Relaxed structures from a DFT study of a neutral P atom on Si's site in H-covered Si(001)-2×1, strained by −3.0% in its plane

They can include metastable forms and reference structures, such as a clean host or a free molecule. Learned potentials proposed many of the starting structures, and made any amorphous part.

A slab (H48PSi223), relaxed in r2SCAN+rVV10 with the first 64 atoms held:
272
Lattice="14.9135 0 0 0 14.9135 0 0 0 32.5" pbc="T T F"
H 1.111 1.864 6
H 2.618 1.864 6
H 4.839 1.864 6
H 6.346 1.864 6
H 8.568 1.864 6
H 10.074 1.864 6
H 12.296 1.864 6
H 13.803 1.864 6
H 1.111 5.593 6
H 2.618 5.593 6
H 4.839 5.593 6
H 6.346 5.593 6
H 8.568 5.593 6
H 10.074 5.593 6
H 12.296 5.593 6
H 13.803 5.593 6
H 1.111 9.321 6
H 2.618 9.321 6
H 4.839 9.321 6
H 6.346 9.321 6
H 8.568 9.321 6
H 10.074 9.321 6
H 12.296 9.321 6
H 13.803 9.321 6
H 1.111 13.049 6
H 2.618 13.049 6
H 4.839 13.049 6
H 6.346 13.049 6
H 8.568 13.049 6
H 10.074 13.049 6
H 12.296 13.049 6
H 13.803 13.049 6
Si 0 1.864 6.993
Si 3.728 1.864 6.993
Si 7.457 1.864 6.993
Si 11.185 1.864 6.993
Si 0 5.593 6.993
Si 3.728 5.593 6.993
Si 7.457 5.593 6.993
Si 11.185 5.593 6.993
Si 0 9.321 6.993
Si 3.728 9.321 6.993
Si 7.457 9.321 6.993
Si 11.185 9.321 6.993
Si 0 13.049 6.993
Si 3.728 13.049 6.993
Si 7.457 13.049 6.993
Si 11.185 13.049 6.993
Si 0 0 8.38
Si 3.728 0 8.38
Si 7.457 0 8.38
Si 11.185 0 8.38
Si 0 3.728 8.38
Si 3.728 3.728 8.38
Si 7.457 3.728 8.38
Si 11.185 3.728 8.38
Si 0 7.457 8.38
Si 3.728 7.457 8.38
Si 7.457 7.457 8.38
Si 11.185 7.457 8.38
Si 0 11.185 8.38
Si 3.728 11.185 8.38
Si 7.457 11.185 8.38
Si 11.185 11.185 8.38
Si 1.864 -0.001 9.766
Si 5.593 0 9.77
Si 9.321 -0.001 9.765
Si 13.049 0 9.77
Si 1.864 3.728 9.765
Si 5.593 3.728 9.77
Si 9.321 3.728 9.765
Si 13.049 3.728 9.77
Si 1.864 7.457 9.765
Si 5.593 7.457 9.77
Si 9.321 7.457 9.765
Si 13.049 7.457 9.77
Si 1.864 11.187 9.766
Si 5.593 11.186 9.77
Si 9.321 11.186 9.765
Si 13.049 11.185 9.77
Si 1.864 1.863 11.151
Si 5.593 1.864 11.161
Si 9.321 1.864 11.151
Si 13.05 1.864 11.161
Si 1.864 5.593 11.151
Si 5.592 5.593 11.161
Si 9.321 5.593 11.151
Si 13.05 5.592 11.161
Si 1.864 9.322 11.151
Si 5.592 9.322 11.161
Si 9.321 9.321 11.151
Si 13.049 9.321 11.161
Si 1.864 13.049 11.155
Si 5.593 13.049 11.161
Si 9.321 13.049 11.152
Si 13.049 13.049 11.161
Si 0.006 1.863 12.545
Si 3.723 1.862 12.545
Si 7.463 1.864 12.545
Si 11.179 1.862 12.545
Si 0.006 5.593 12.545
Si 3.723 5.592 12.545
Si 7.463 5.594 12.544
Si 11.179 5.592 12.544
Si 0.005 9.323 12.545
Si 3.723 9.322 12.545
Si 7.463 9.323 12.545
Si 11.179 9.321 12.545
Si 0.003 13.049 12.548
Si 3.725 13.049 12.548
Si 11.179 13.049 12.546
Si 7.463 13.05 12.546
Si 0.008 0 13.937
Si 3.722 0 13.937
Si 7.468 0.001 13.935
Si 11.175 0 13.935
Si 0.011 3.727 13.932
Si 3.718 3.727 13.932
Si 7.467 3.729 13.932
Si 11.175 3.727 13.932
Si 0.011 7.458 13.932
Si 3.717 7.458 13.932
Si 7.467 7.458 13.932
Si 11.175 7.456 13.932
Si 0.007 11.185 13.937
Si 3.72 11.185 13.937
Si 7.467 11.186 13.935
Si 11.174 11.184 13.935
Si 5.597 0.003 15.309
Si 13.047 0.001 15.308
Si 1.865 3.726 15.342
Si 5.593 3.727 15.301
Si 9.321 3.726 15.34
Si 13.05 3.725 15.301
Si 1.864 7.459 15.342
Si 5.592 7.46 15.301
Si 9.321 7.459 15.34
Si 13.049 7.459 15.301
Si 1.864 11.188 15.341
Si 5.595 11.184 15.308
Si 9.321 11.187 15.345
Si 13.045 11.183 15.309
Si 1.865 14.911 15.341
Si 9.321 14.912 15.345
Si 1.865 1.861 16.737
Si 5.596 1.87 16.692
Si 9.322 1.864 16.741
Si 13.047 1.867 16.691
Si 1.864 5.593 16.736
Si 5.586 5.594 16.677
Si 9.321 5.593 16.735
Si 13.056 5.591 16.677
Si 1.864 9.325 16.737
Si 5.595 9.319 16.691
Si 9.32 9.321 16.741
Si 13.046 9.316 16.692
Si 1.864 13.049 16.742
Si 9.321 13.049 16.746
Si 13.048 13.049 16.689
Si 5.594 13.05 16.689
Si 3.756 1.861 18.101
Si 7.436 1.862 18.111
Si 11.208 1.863 18.11
Si 14.888 1.856 18.101
Si 3.756 5.595 18.099
Si 7.424 5.592 18.089
Si 11.218 5.594 18.089
Si 14.886 5.59 18.099
Si 3.754 9.329 18.101
Si 7.434 9.322 18.11
Si 11.206 9.324 18.111
Si 14.886 9.324 18.101
Si 7.428 13.048 18.107
Si 14.884 13.047 18.104
Si 3.758 13.052 18.104
Si 11.214 13.051 18.107
Si 3.772 0.001 19.495
Si 11.233 0.001 19.5
Si 3.763 3.728 19.483
Si 7.401 3.74 19.492
Si 11.244 3.742 19.49
Si 14.88 3.723 19.483
Si 7.398 7.444 19.49
Si 11.241 7.446 19.492
Si 3.762 7.463 19.483
Si 14.879 7.457 19.483
Si 3.771 11.19 19.495
Si 7.409 11.184 19.5
Si 11.232 11.187 19.5
Si 14.87 11.184 19.495
Si 7.41 14.912 19.5
Si 14.871 14.909 19.495
Si 9.321 0.007 20.798
Si 1.865 3.728 20.802
Si 9.324 3.726 20.784
Si 1.863 7.457 20.802
Si 9.318 7.46 20.784
Si 1.864 11.188 20.8
Si 9.32 11.178 20.798
Si 1.865 14.911 20.8
Si 5.579 3.715 20.956
Si 13.064 3.714 20.956
Si 5.578 7.472 20.956
Si 13.063 7.47 20.956
Si 5.588 11.191 20.971
Si 13.053 11.189 20.97
Si 5.589 14.91 20.971
Si 13.054 14.908 20.971
P 9.321 5.593 22.103
Si 1.865 1.862 22.158
Si 9.323 1.873 22.177
Si 1.864 5.593 22.162
Si 1.863 9.323 22.158
Si 9.319 9.312 22.177
Si 1.864 13.049 22.162
Si 9.321 13.05 22.168
Si 5.58 5.594 22.343
Si 13.062 5.592 22.343
Si 5.582 1.861 22.388
Si 13.062 1.86 22.388
Si 5.58 9.326 22.388
Si 13.06 9.324 22.388
Si 13.054 13.049 22.397
Si 5.588 13.05 22.397
Si 7.57 5.596 23.583
Si 11.073 5.589 23.583
Si 0.098 1.863 23.674
Si 3.631 1.86 23.675
Si 7.535 1.856 23.671
Si 11.11 1.85 23.672
Si 0.083 5.594 23.679
Si 3.646 5.591 23.679
Si 0.097 9.325 23.675
Si 3.63 9.322 23.674
Si 7.532 9.335 23.672
Si 11.107 9.329 23.67
Si 3.634 13.048 23.676
Si 11.097 13.046 23.676
Si 0.095 13.051 23.676
Si 7.545 13.053 23.677
Si 0.668 0.001 24.944
Si 8.126 0.001 24.946
Si 0.667 3.729 24.939
Si 3.062 3.726 24.939
Si 8.132 3.742 24.881
Si 10.513 3.737 24.883
Si 8.129 7.449 24.883
Si 10.51 7.443 24.881
Si 0.666 7.46 24.939
Si 3.061 7.456 24.939
Si 0.668 11.188 24.944
Si 3.06 11.185 24.944
Si 8.124 11.19 24.946
Si 10.516 11.184 24.945
Si 3.061 14.911 24.944
Si 10.518 14.909 24.946
H 7.533 3.88 26.24
H 11.111 3.87 26.243
H 7.531 7.315 26.243
H 11.108 7.306 26.24
H 0.085 0.007 26.317
H 3.644 0 26.318
H 7.543 0.015 26.319
H 11.1 0.005 26.32
H 0.09 3.73 26.316
H 3.64 3.725 26.316
H 0.089 7.46 26.316
H 3.639 7.455 26.316
H 0.084 11.185 26.318
H 3.644 11.179 26.317
H 7.542 11.181 26.32
H 11.099 11.17 26.319

A slab (H48PSi223), relaxed in r2SCAN+rVV10 with the first 64 atoms held:
272
Lattice="14.9135 0 0 0 14.9135 0 0 0 32.5" pbc="T T F"
H 1.111 1.864 6
H 2.618 1.864 6
H 4.839 1.864 6
H 6.346 1.864 6
H 8.568 1.864 6
H 10.074 1.864 6
H 12.296 1.864 6
H 13.803 1.864 6
H 1.111 5.593 6
H 2.618 5.593 6
H 4.839 5.593 6
H 6.346 5.593 6
H 8.568 5.593 6
H 10.074 5.593 6
H 12.296 5.593 6
H 13.803 5.593 6
H 1.111 9.321 6
H 2.618 9.321 6
H 4.839 9.321 6
H 6.346 9.321 6
H 8.568 9.321 6
H 10.074 9.321 6
H 12.296 9.321 6
H 13.803 9.321 6
H 1.111 13.049 6
H 2.618 13.049 6
H 4.839 13.049 6
H 6.346 13.049 6
H 8.568 13.049 6
H 10.074 13.049 6
H 12.296 13.049 6
H 13.803 13.049 6
Si 0 1.864 6.993
Si 3.728 1.864 6.993
Si 7.457 1.864 6.993
Si 11.185 1.864 6.993
Si 0 5.593 6.993
Si 3.728 5.593 6.993
Si 7.457 5.593 6.993
Si 11.185 5.593 6.993
Si 0 9.321 6.993
Si 3.728 9.321 6.993
Si 7.457 9.321 6.993
Si 11.185 9.321 6.993
Si 0 13.049 6.993
Si 3.728 13.049 6.993
Si 7.457 13.049 6.993
Si 11.185 13.049 6.993
Si 0 0 8.38
Si 3.728 0 8.38
Si 7.457 0 8.38
Si 11.185 0 8.38
Si 0 3.728 8.38
Si 3.728 3.728 8.38
Si 7.457 3.728 8.38
Si 11.185 3.728 8.38
Si 0 7.457 8.38
Si 3.728 7.457 8.38
Si 7.457 7.457 8.38
Si 11.185 7.457 8.38
Si 0 11.185 8.38
Si 3.728 11.185 8.38
Si 7.457 11.185 8.38
Si 11.185 11.185 8.38
Si 1.864 0 9.764
Si 5.593 0 9.77
Si 9.321 0 9.764
Si 13.049 0 9.772
Si 1.864 3.729 9.764
Si 5.593 3.728 9.77
Si 9.321 3.728 9.764
Si 13.049 3.728 9.77
Si 1.864 7.457 9.764
Si 5.593 7.457 9.77
Si 9.321 7.457 9.764
Si 13.049 7.457 9.771
Si 1.864 11.185 9.764
Si 5.593 11.185 9.77
Si 9.321 11.185 9.764
Si 13.049 11.185 9.77
Si 1.863 1.865 11.15
Si 5.593 1.865 11.162
Si 9.322 1.864 11.15
Si 13.05 1.866 11.164
Si 1.864 5.593 11.151
Si 5.593 5.592 11.161
Si 9.322 5.592 11.15
Si 13.049 5.592 11.163
Si 1.863 9.321 11.151
Si 5.592 9.321 11.161
Si 9.322 9.321 11.151
Si 13.049 9.321 11.162
Si 1.863 13.049 11.15
Si 5.592 13.049 11.162
Si 9.322 13.049 11.151
Si 13.049 13.047 11.164
Si 0.008 1.868 12.548
Si 3.721 1.864 12.544
Si 7.465 1.864 12.544
Si 11.179 1.865 12.547
Si 0.007 5.593 12.546
Si 3.722 5.592 12.544
Si 7.464 5.592 12.544
Si 11.179 5.591 12.546
Si 0.006 9.322 12.546
Si 3.721 9.321 12.544
Si 7.463 9.322 12.544
Si 11.178 9.32 12.546
Si 0.006 13.048 12.547
Si 3.721 13.049 12.544
Si 11.177 13.045 12.548
Si 7.464 13.05 12.544
Si 0.01 0.001 13.932
Si 3.716 0 13.932
Si 7.47 0 13.932
Si 11.175 -0.001 13.932
Si 0.015 3.733 13.939
Si 3.716 3.728 13.932
Si 7.471 3.729 13.933
Si 11.173 3.73 13.937
Si 0.011 7.458 13.934
Si 3.716 7.457 13.931
Si 7.47 7.457 13.931
Si 11.174 7.456 13.935
Si 0.012 11.184 13.937
Si 3.714 11.185 13.933
Si 7.47 11.186 13.932
Si 11.171 11.181 13.939
Si 1.862 0.001 15.342
Si 5.592 0 15.297
Si 9.323 -0.001 15.342
Si 13.049 0 15.301
Si 5.593 3.723 15.295
Si 13.05 3.727 15.303
Si 1.865 7.458 15.345
Si 5.593 7.457 15.296
Si 9.32 7.456 15.345
Si 13.049 7.457 15.303
Si 5.592 11.191 15.295
Si 13.049 11.186 15.303
Si 1.87 3.733 15.353
Si 9.319 3.73 15.351
Si 1.866 11.184 15.351
Si 9.316 11.181 15.353
Si 1.86 1.863 16.743
Si 5.593 1.862 16.68
Si 9.327 1.861 16.742
Si 13.05 1.863 16.684
Si 5.593 5.59 16.672
Si 13.05 5.592 16.683
Si 5.592 9.324 16.672
Si 13.049 9.321 16.683
Si 1.859 13.052 16.742
Si 5.592 13.051 16.68
Si 9.325 13.05 16.743
Si 13.049 13.051 16.684
Si 1.867 5.603 16.754
Si 9.323 5.599 16.751
Si 1.863 9.315 16.751
Si 9.319 9.311 16.754
Si 3.758 1.862 18.095
Si 7.429 1.855 18.094
Si 11.219 1.862 18.105
Si 14.88 1.86 18.105
Si 3.776 5.587 18.107
Si 7.413 5.578 18.102
Si 11.219 5.59 18.106
Si 14.882 5.588 18.106
Si 3.772 9.336 18.102
Si 7.409 9.327 18.106
Si 11.217 9.325 18.106
Si 14.88 9.324 18.106
Si 3.756 13.059 18.095
Si 7.427 13.052 18.095
Si 11.218 13.054 18.105
Si 14.879 13.051 18.105
Si 3.77 0.003 19.49
Si 11.237 0.002 19.5
Si 14.862 -0.001 19.5
Si 3.767 3.722 19.488
Si 7.422 3.715 19.487
Si 11.237 3.726 19.495
Si 14.864 3.724 19.494
Si 7.408 7.45 19.488
Si 3.777 7.464 19.488
Si 11.228 7.458 19.487
Si 14.871 7.456 19.487
Si 3.763 11.199 19.487
Si 7.418 11.192 19.488
Si 11.235 11.19 19.494
Si 14.862 11.188 19.495
Si 7.415 14.91 19.49
Si 1.862 0.001 20.794
Si 9.323 -0.001 20.794
Si 1.861 3.723 20.793
Si 9.327 3.72 20.794
Si 1.868 7.46 20.803
Si 9.317 7.454 20.803
Si 1.858 11.193 20.794
Si 9.324 11.191 20.793
Si 5.595 3.73 20.943
P 5.593 7.457 20.947
Si 5.59 11.184 20.943
Si 5.593 0 20.956
Si 13.049 0 20.986
Si 13.05 3.725 20.977
Si 13.05 7.457 20.977
Si 13.048 11.189 20.977
Si 1.855 5.59 22.146
Si 9.334 5.586 22.148
Si 1.851 9.328 22.148
Si 9.33 9.324 22.145
Si 1.863 1.862 22.157
Si 9.324 1.859 22.157
Si 1.861 13.054 22.158
Si 9.322 13.051 22.157
Si 5.594 1.868 22.384
Si 13.05 1.867 22.406
Si 5.596 5.604 22.357
Si 13.05 5.59 22.395
Si 5.589 9.31 22.357
Si 13.048 9.323 22.395
Si 5.591 13.046 22.384
Si 13.048 13.047 22.406
Si 3.634 5.614 23.639
Si 7.555 5.612 23.642
Si 3.629 9.302 23.642
Si 7.551 9.3 23.639
Si 0.101 1.87 23.679
Si 3.641 1.859 23.66
Si 7.546 1.86 23.661
Si 11.087 1.862 23.68
Si 0.096 5.597 23.671
Si 11.092 5.59 23.674
Si 0.093 9.324 23.674
Si 11.089 9.317 23.671
Si 11.085 13.044 23.679
Si 0.098 13.051 23.68
Si 3.639 13.054 23.661
Si 7.544 13.055 23.66
Si 0.677 0.004 24.943
Si 3.069 0 24.937
Si 8.116 0 24.937
Si 0.699 3.738 24.933
Si 3.095 3.736 24.909
Si 8.095 3.735 24.913
Si 10.491 3.73 24.935
Si 0.673 7.46 24.936
Si 3.065 7.457 24.931
Si 8.12 7.457 24.931
Si 10.511 7.454 24.935
Si 0.694 11.184 24.935
Si 3.09 11.179 24.913
Si 8.09 11.177 24.909
Si 10.486 11.176 24.933
Si 10.508 14.91 24.943
H 0.102 0.006 26.321
H 3.661 -0.001 26.307
H 7.524 0.001 26.307
H 11.051 3.739 26.319
H 0.141 3.751 26.317
H 3.691 3.762 26.277
H 7.499 3.761 26.281
H 0.102 7.459 26.314
H 3.67 7.456 26.295
H 7.515 7.459 26.295
H 11.083 7.455 26.314
H 0.134 11.175 26.319
H 3.686 11.152 26.281
H 7.494 11.151 26.278
H 11.044 11.162 26.317
H 11.083 14.908 26.32

A slab (H48PSi223), relaxed in r2SCAN+rVV10 with the first 64 atoms held:
272
Lattice="14.9135 0 0 0 14.9135 0 0 0 32.5" pbc="T T F"
H 1.111 1.864 6
H 2.618 1.864 6
H 4.839 1.864 6
H 6.346 1.864 6
H 8.568 1.864 6
H 10.074 1.864 6
H 12.296 1.864 6
H 13.803 1.864 6
H 1.111 5.593 6
H 2.618 5.593 6
H 4.839 5.593 6
H 6.346 5.593 6
H 8.568 5.593 6
H 10.074 5.593 6
H 12.296 5.593 6
H 13.803 5.593 6
H 1.111 9.321 6
H 2.618 9.321 6
H 4.839 9.321 6
H 6.346 9.321 6
H 8.568 9.321 6
H 10.074 9.321 6
H 12.296 9.321 6
H 13.803 9.321 6
H 1.111 13.049 6
H 2.618 13.049 6
H 4.839 13.049 6
H 6.346 13.049 6
H 8.568 13.049 6
H 10.074 13.049 6
H 12.296 13.049 6
H 13.803 13.049 6
Si 0 1.864 6.993
Si 3.728 1.864 6.993
Si 7.457 1.864 6.993
Si 11.185 1.864 6.993
Si 0 5.593 6.993
Si 3.728 5.593 6.993
Si 7.457 5.593 6.993
Si 11.185 5.593 6.993
Si 0 9.321 6.993
Si 3.728 9.321 6.993
Si 7.457 9.321 6.993
Si 11.185 9.321 6.993
Si 0 13.049 6.993
Si 3.728 13.049 6.993
Si 7.457 13.049 6.993
Si 11.185 13.049 6.993
Si 0 0 8.38
Si 3.728 0 8.38
Si 7.457 0 8.38
Si 11.185 0 8.38
Si 0 3.728 8.38
Si 3.728 3.728 8.38
Si 7.457 3.728 8.38
Si 11.185 3.728 8.38
Si 0 7.457 8.38
Si 3.728 7.457 8.38
Si 7.457 7.457 8.38
Si 11.185 7.457 8.38
Si 0 11.185 8.38
Si 3.728 11.185 8.38
Si 7.457 11.185 8.38
Si 11.185 11.185 8.38
Si 1.864 0 9.768
Si 5.592 0 9.77
Si 9.321 0 9.765
Si 13.05 0 9.77
Si 1.864 3.728 9.765
Si 5.593 3.729 9.77
Si 9.321 3.728 9.764
Si 13.049 3.728 9.77
Si 1.864 7.457 9.766
Si 5.593 7.457 9.77
Si 9.321 7.457 9.764
Si 13.049 7.457 9.77
Si 1.864 11.185 9.765
Si 5.593 11.186 9.77
Si 9.321 11.186 9.764
Si 13.049 11.185 9.77
Si 1.865 1.867 11.154
Si 5.592 1.865 11.161
Si 9.321 1.865 11.151
Si 13.051 1.864 11.161
Si 1.864 5.592 11.152
Si 5.592 5.593 11.161
Si 9.321 5.593 11.15
Si 13.05 5.592 11.161
Si 1.864 9.321 11.152
Si 5.592 9.321 11.161
Si 9.321 9.321 11.15
Si 13.05 9.321 11.161
Si 1.864 13.047 11.154
Si 5.591 13.05 11.161
Si 9.321 13.049 11.151
Si 13.05 13.049 11.161
Si 0.005 1.867 12.547
Si 3.725 1.867 12.548
Si 7.462 1.865 12.544
Si 11.181 1.863 12.544
Si 0.005 5.592 12.546
Si 3.723 5.592 12.546
Si 7.463 5.593 12.544
Si 11.179 5.591 12.544
Si 0.005 9.321 12.546
Si 3.723 9.321 12.546
Si 7.463 9.323 12.544
Si 11.179 9.321 12.543
Si 0.004 13.046 12.548
Si 3.723 13.047 12.548
Si 11.18 13.049 12.544
Si 7.461 13.051 12.544
Si 0.012 0 13.932
Si 3.717 0 13.932
Si 7.467 0.001 13.932
Si 11.175 -0.001 13.932
Si 0.008 3.731 13.938
Si 3.722 3.732 13.939
Si 7.467 3.73 13.932
Si 11.177 3.727 13.932
Si 0.011 7.457 13.934
Si 3.718 7.457 13.934
Si 7.467 7.458 13.931
Si 11.175 7.456 13.93
Si 0.006 11.181 13.94
Si 3.72 11.182 13.938
Si 7.465 11.186 13.932
Si 11.175 11.184 13.932
Si 1.864 0 15.342
Si 5.591 0.001 15.299
Si 9.321 0 15.34
Si 13.05 -0.001 15.299
Si 1.865 3.727 15.344
Si 5.6 3.734 15.311
Si 9.322 3.722 15.339
Si 13.045 3.731 15.31
Si 1.864 7.457 15.344
Si 5.594 7.458 15.302
Si 9.321 7.457 15.338
Si 13.048 7.456 15.302
Si 1.864 11.186 15.344
Si 5.597 11.182 15.31
Si 9.32 11.191 15.339
Si 13.042 11.18 15.311
Si 1.865 1.863 16.741
Si 5.591 1.863 16.684
Si 9.322 1.862 16.741
Si 13.052 1.862 16.683
Si 1.865 5.592 16.739
Si 5.596 5.603 16.695
Si 9.322 5.59 16.732
Si 13.049 5.601 16.693
Si 1.864 9.322 16.739
Si 5.594 9.313 16.693
Si 9.32 9.323 16.731
Si 13.046 9.31 16.695
Si 1.864 13.05 16.741
Si 5.59 13.052 16.683
Si 9.32 13.051 16.741
Si 13.051 13.05 16.683
Si 3.757 1.864 18.102
Si 7.426 1.857 18.098
Si 11.217 1.859 18.098
Si 14.885 1.86 18.102
Si 3.757 5.591 18.103
Si 7.444 5.584 18.108
Si 11.202 5.585 18.107
Si 14.887 5.587 18.103
Si 3.755 9.327 18.103
Si 7.441 9.329 18.107
Si 11.198 9.33 18.108
Si 14.885 9.322 18.103
Si 14.884 13.049 18.102
Si 3.757 13.054 18.102
Si 7.425 13.055 18.098
Si 11.216 13.057 18.098
Si 3.771 0.002 19.493
Si 7.409 -0.001 19.496
Si 11.233 0.001 19.496
Si 3.77 3.728 19.492
Si 7.402 3.718 19.49
Si 11.242 3.72 19.489
Si 14.873 3.723 19.492
Si 3.776 7.459 19.483
Si 7.419 7.457 19.498
Si 11.223 7.457 19.498
Si 14.867 7.454 19.483
Si 3.769 11.191 19.492
Si 7.399 11.194 19.489
Si 11.24 11.196 19.489
Si 14.872 11.186 19.492
Si 14.871 14.911 19.493
Si 1.864 0 20.798
Si 9.321 0 20.794
Si 1.865 3.726 20.8
Si 9.322 3.731 20.77
Si 1.864 7.457 20.802
P 9.321 7.457 20.786
Si 1.863 11.187 20.8
Si 9.319 11.183 20.77
Si 5.589 0.001 20.968
Si 13.053 0 20.967
Si 5.587 3.723 20.967
Si 13.057 3.722 20.967
Si 5.592 7.458 20.976
Si 13.05 7.455 20.975
Si 5.585 11.192 20.967
Si 13.055 11.19 20.967
Si 9.323 5.606 22.126
Si 9.318 9.308 22.126
Si 1.865 1.863 22.159
Si 9.322 1.873 22.161
Si 1.865 5.59 22.159
Si 1.863 9.323 22.159
Si 9.32 13.041 22.161
Si 1.863 13.051 22.159
Si 5.587 1.862 22.39
Si 13.056 1.861 22.39
Si 5.576 5.59 22.381
Si 13.068 5.588 22.382
Si 5.574 9.326 22.382
Si 13.066 9.324 22.381
Si 5.586 13.053 22.39
Si 13.055 13.052 22.39
Si 7.542 5.619 23.632
Si 11.102 5.612 23.635
Si 7.539 9.302 23.635
Si 11.099 9.295 23.632
Si 0.096 1.864 23.673
Si 3.634 1.861 23.673
Si 7.544 1.865 23.665
Si 11.1 1.86 23.666
Si 0.099 5.593 23.677
Si 3.632 5.591 23.677
Si 0.097 9.323 23.677
Si 3.629 9.32 23.676
Si 3.633 13.049 23.673
Si 11.098 13.049 23.665
Si 0.094 13.053 23.673
Si 7.542 13.054 23.666
Si 0.668 0.002 24.941
Si 8.125 0.003 24.936
Si 0.669 3.727 24.94
Si 3.062 3.724 24.94
Si 8.128 3.749 24.893
Si 10.516 3.743 24.894
Si 0.668 7.458 24.942
Si 3.061 7.456 24.942
Si 8.126 7.459 24.923
Si 10.516 7.455 24.923
Si 0.666 11.19 24.94
Si 3.059 11.187 24.941
Si 8.126 11.171 24.895
Si 10.514 11.165 24.893
Si 3.061 14.912 24.941
Si 10.517 14.911 24.936
H 0.085 0.004 26.315
H 7.542 0.004 26.31
H 0.087 3.732 26.315
H 3.645 3.727 26.314
H 7.546 3.816 26.265
H 11.096 3.804 26.268
H 0.085 7.459 26.316
H 3.643 7.456 26.316
H 7.531 7.46 26.291
H 11.111 7.455 26.291
H 7.546 11.109 26.268
H 11.096 11.097 26.265
H 0.084 11.187 26.315
H 3.642 11.182 26.315
H 3.644 14.91 26.315
H 11.099 14.91 26.31
